Relaxed structures from a DFT study of the fcc Rh(111) / 1 atomic plane of hcp Ru(0001) / fcc Rh(111) junction

They can include metastable forms and reference structures, such as a clean host or a free molecule. Learned potentials proposed many of the starting structures, and made any amorphous part.

The stack (Rh40Ru4), relaxed in r2SCAN under constraints:
44
Lattice="5.3861 0 0 -2.693 4.6645 0 0 0 35" pbc="T T F"
Rh 0 1.555 6.5
Rh 2.693 1.555 6.5
Rh -1.347 3.887 6.5
Rh 1.347 3.887 6.5
Rh 1.347 0.777 8.692
Rh 4.04 0.777 8.692
Rh 0 3.11 8.692
Rh 2.693 3.11 8.692
Rh 0.002 0.002 10.859
Rh 2.695 0.002 10.859
Rh -1.345 2.334 10.859
Rh 1.348 2.334 10.859
Rh 0 1.558 13.062
Rh 2.693 1.558 13.062
Rh -1.347 3.89 13.062
Rh 1.346 3.89 13.062
Rh 1.347 0.781 15.277
Rh 4.04 0.781 15.277
Rh 0 3.114 15.277
Rh 2.693 3.114 15.277
Ru 0 1.56 17.408
Ru 2.693 1.56 17.408
Ru -1.347 3.892 17.408
Ru 1.346 3.892 17.408
Rh 1.347 0.781 19.538
Rh 4.04 0.781 19.538
Rh 0 3.114 19.538
Rh 2.693 3.114 19.538
Rh 0 1.558 21.754
Rh 2.693 1.558 21.754
Rh -1.347 3.89 21.754
Rh 1.346 3.89 21.754
Rh 0.002 0.002 23.957
Rh 2.695 0.002 23.957
Rh -1.345 2.334 23.957
Rh 1.348 2.334 23.957
Rh 1.346 0.777 26.124
Rh 4.039 0.777 26.124
Rh 0 3.11 26.124
Rh 2.693 3.11 26.124
Rh 0 1.555 28.316
Rh 2.693 1.555 28.316
Rh -1.347 3.887 28.316
Rh 1.346 3.887 28.316

The stack (Rh40Ru4), relaxed in r2SCAN under constraints:
44
Lattice="5.3861 0 0 -2.693 4.6645 0 0 0 35" pbc="T T F"
Rh 0 1.555 6.5
Rh 2.693 1.555 6.5
Rh -1.347 3.887 6.5
Rh 1.347 3.887 6.5
Rh 1.347 0.777 8.692
Rh 4.04 0.777 8.692
Rh 0 3.11 8.692
Rh 2.693 3.11 8.692
Rh 0.001 0.002 10.86
Rh 2.694 0.002 10.86
Rh -1.345 2.335 10.86
Rh 1.348 2.335 10.86
Rh 0 1.557 13.061
Rh 2.693 1.557 13.061
Rh -1.347 3.889 13.061
Rh 1.346 3.889 13.061
Rh 1.346 0.782 15.276
Rh 4.039 0.782 15.276
Rh 0 3.114 15.276
Rh 2.693 3.114 15.276
Ru 0 1.56 17.417
Ru 2.693 1.56 17.417
Ru -1.347 3.892 17.417
Ru 1.346 3.892 17.417
Rh 1.346 0.781 19.542
Rh 4.039 0.781 19.542
Rh 0 3.113 19.542
Rh 2.693 3.113 19.542
Rh 0.001 0.003 21.783
Rh 2.694 0.003 21.783
Rh -1.345 2.335 21.783
Rh 1.348 2.335 21.783
Rh 1.348 0.779 23.99
Rh 4.041 0.779 23.99
Rh 0.001 3.111 23.99
Rh 2.694 3.111 23.99
Rh -0.001 1.555 26.151
Rh 2.692 1.555 26.151
Rh -1.348 3.888 26.151
Rh 1.345 3.888 26.151
Rh 2.692 0 28.343
Rh 5.385 0 28.343
Rh 1.345 2.333 28.343
Rh 4.038 2.333 28.343

The stack (Rh40Ru4), relaxed in r2SCAN under constraints:
44
Lattice="5.3861 0 0 -2.693 4.6645 0 0 0 35" pbc="T T F"
Rh 0 1.555 6.5
Rh 2.693 1.555 6.5
Rh -1.347 3.887 6.5
Rh 1.347 3.887 6.5
Rh 1.347 0.777 8.692
Rh 4.04 0.777 8.692
Rh 0 3.11 8.692
Rh 2.693 3.11 8.692
Rh 0.002 0.001 10.857
Rh 2.695 0.001 10.857
Rh -1.344 2.333 10.857
Rh 1.349 2.333 10.857
Rh 0 1.557 13.06
Rh 2.693 1.557 13.06
Rh -1.346 3.889 13.06
Rh 1.347 3.889 13.06
Rh 1.347 0.78 15.289
Rh 4.04 0.78 15.289
Rh 0 3.112 15.289
Rh 2.693 3.112 15.289
Ru 0.001 0.002 17.43
Ru 2.694 0.002 17.43
Ru -1.346 2.334 17.43
Ru 1.347 2.334 17.43
Rh 1.347 0.78 19.57
Rh 4.04 0.78 19.57
Rh 0 3.112 19.57
Rh 2.693 3.112 19.57
Rh 0 1.557 21.799
Rh 2.693 1.557 21.799
Rh -1.347 3.889 21.799
Rh 1.346 3.889 21.799
Rh 0.002 0.001 24.002
Rh 2.695 0.001 24.002
Rh -1.345 2.333 24.002
Rh 1.348 2.333 24.002
Rh 1.346 0.777 26.167
Rh 4.039 0.777 26.167
Rh 0 3.109 26.167
Rh 2.693 3.109 26.167
Rh 0 1.555 28.359
Rh 2.693 1.555 28.359
Rh -1.347 3.887 28.359
Rh 1.346 3.887 28.359

The stack (Rh40Ru4), relaxed in r2SCAN under constraints:
44
Lattice="5.3861 0 0 -2.693 4.6645 0 0 0 35" pbc="T T F"
Rh 0 1.555 6.5
Rh 2.693 1.555 6.5
Rh -1.347 3.887 6.5
Rh 1.347 3.887 6.5
Rh 1.347 0.777 8.692
Rh 4.04 0.777 8.692
Rh 0 3.11 8.692
Rh 2.693 3.11 8.692
Rh 0.002 0.001 10.858
Rh 2.695 0.001 10.858
Rh -1.344 2.334 10.858
Rh 1.349 2.334 10.858
Rh 0 1.557 13.06
Rh 2.693 1.557 13.06
Rh -1.346 3.89 13.06
Rh 1.347 3.89 13.06
Rh 1.346 0.781 15.293
Rh 4.039 0.781 15.293
Rh 0 3.113 15.293
Rh 2.693 3.113 15.293
Ru 0 0.003 17.426
Ru 2.693 0.003 17.426
Ru -1.346 2.335 17.426
Ru 1.347 2.335 17.426
Rh 1.346 0.781 19.566
Rh 4.039 0.781 19.566
Rh 0 3.114 19.566
Rh 2.693 3.114 19.566
Rh 0 0.004 21.78
Rh 2.693 0.004 21.78
Rh -1.347 2.337 21.78
Rh 1.346 2.337 21.78
Rh -0.002 1.56 23.982
Rh 2.691 1.56 23.982
Rh -1.349 3.892 23.982
Rh 1.344 3.892 23.982
Rh 1.346 0.784 26.15
Rh 4.039 0.784 26.15
Rh -0.001 3.116 26.15
Rh 2.692 3.116 26.15
Rh -0.001 0.007 28.342
Rh 2.692 0.007 28.342
Rh -1.347 2.339 28.342
Rh 1.346 2.339 28.342

The stack (Rh40Ru4), relaxed in r2SCAN under constraints:
44
Lattice="5.3861 0 0 -2.693 4.6645 0 0 0 35" pbc="T T F"
Rh 0 1.555 6.5
Rh 2.693 1.555 6.5
Rh -1.347 3.887 6.5
Rh 1.347 3.887 6.5
Rh 1.347 0.777 8.692
Rh 4.04 0.777 8.692
Rh 0 3.11 8.692
Rh 2.693 3.11 8.692
Rh 0.002 0.002 10.86
Rh 2.695 0.002 10.86
Rh -1.345 2.334 10.86
Rh 1.348 2.334 10.86
Rh -0.001 1.557 13.061
Rh 2.692 1.557 13.061
Rh -1.347 3.889 13.061
Rh 1.346 3.889 13.061
Rh 1.346 0.78 15.276
Rh 4.039 0.78 15.276
Rh 0 3.112 15.276
Rh 2.693 3.112 15.276
Ru -0.001 1.558 17.416
Ru 2.692 1.558 17.416
Ru -1.348 3.89 17.416
Ru 1.345 3.89 17.416
Rh 1.346 0.78 19.549
Rh 4.039 0.78 19.549
Rh -0.001 3.112 19.549
Rh 2.692 3.112 19.549
Rh -0.001 0.004 21.782
Rh 2.692 0.004 21.782
Rh -1.348 2.336 21.782
Rh 1.345 2.336 21.782
Rh -0.003 1.56 23.984
Rh 2.69 1.56 23.984
Rh -1.35 3.892 23.984
Rh 1.343 3.892 23.984
Rh 1.346 0.784 26.15
Rh 4.039 0.784 26.15
Rh -0.001 3.116 26.15
Rh 2.692 3.116 26.15
Rh -0.001 0.007 28.342
Rh 2.692 0.007 28.342
Rh -1.347 2.339 28.342
Rh 1.346 2.339 28.342

The stack (Rh40Ru4), relaxed in r2SCAN under constraints:
44
Lattice="5.3861 0 0 -2.693 4.6645 0 0 0 35" pbc="T T F"
Rh 0 1.555 6.5
Rh 2.693 1.555 6.5
Rh -1.347 3.887 6.5
Rh 1.347 3.887 6.5
Rh 1.347 0.777 8.692
Rh 4.04 0.777 8.692
Rh 0 3.11 8.692
Rh 2.693 3.11 8.692
Rh 0 0.001 10.858
Rh 2.693 0.001 10.858
Rh -1.346 2.333 10.858
Rh 1.347 2.333 10.858
Rh -0.001 1.556 13.058
Rh 2.692 1.556 13.058
Rh -1.347 3.889 13.058
Rh 1.346 3.889 13.058
Rh -0.001 0.002 15.277
Rh 2.692 0.002 15.277
Rh -1.347 2.334 15.277
Rh 1.346 2.334 15.277
Ru -0.001 1.557 17.393
Ru 2.692 1.557 17.393
Ru -1.347 3.889 17.393
Ru 1.346 3.889 17.393
Rh 0 0.003 19.524
Rh 2.693 0.003 19.524
Rh -1.346 2.335 19.524
Rh 1.347 2.335 19.524
Rh 0 1.559 21.74
Rh 2.693 1.558 21.74
Rh -1.346 3.891 21.74
Rh 1.347 3.891 21.74
Rh 1.345 0.78 23.943
Rh 4.038 0.78 23.943
Rh -0.001 3.112 23.943
Rh 2.692 3.112 23.943
Rh 0 0.003 26.11
Rh 2.693 0.003 26.11
Rh -1.347 2.335 26.11
Rh 1.346 2.335 26.11
Rh 0 1.558 28.301
Rh 2.693 1.558 28.301
Rh -1.347 3.89 28.301
Rh 1.346 3.89 28.301

One of the parted halves (Rh20Ru4), relaxed in r2SCAN with the first 8 atoms held:
24
Lattice="5.3861 0 0 -2.693 4.6645 0 0 0 35" pbc="T T F"
Rh 0 1.555 6.5
Rh 2.693 1.555 6.5
Rh -1.347 3.887 6.5
Rh 1.347 3.887 6.5
Rh 1.347 0.777 8.692
Rh 4.04 0.777 8.692
Rh 0 3.11 8.692
Rh 2.693 3.11 8.692
Rh 0.001 0.001 10.857
Rh 2.694 0.001 10.858
Rh -1.346 2.333 10.857
Rh 1.347 2.333 10.857
Rh 0.001 1.557 13.065
Rh 2.694 1.557 13.065
Rh -1.345 3.889 13.065
Rh 1.348 3.889 13.065
Rh 1.346 0.78 15.292
Rh 4.039 0.78 15.291
Rh -0.001 3.112 15.291
Rh 2.692 3.112 15.292
Ru 0 0 17.379
Ru -1.344 2.331 17.379
Ru 1.346 2.332 17.379
Ru 0.002 4.663 17.379

One of the parted halves (Rh20), relaxed in r2SCAN with the first 8 atoms held:
20
Lattice="5.3861 0 0 -2.693 4.6645 0 0 0 35" pbc="T T F"
Rh 1.346 0.777 26.167
Rh 4.039 0.777 26.167
Rh 0 3.109 26.167
Rh 2.693 3.109 26.167
Rh 0 1.555 28.359
Rh 2.693 1.555 28.359
Rh -1.347 3.887 28.359
Rh 1.346 3.887 28.359
Rh 1.345 0.773 19.648
Rh 4.038 0.774 19.648
Rh -0.002 3.106 19.647
Rh 2.691 3.106 19.649
Rh 0.002 1.556 21.796
Rh 2.695 1.556 21.797
Rh -1.345 3.888 21.796
Rh 1.348 3.888 21.796
Rh 0.001 0.001 23.985
Rh 2.694 0.001 23.985
Rh -1.346 2.333 23.984
Rh 1.347 2.333 23.984
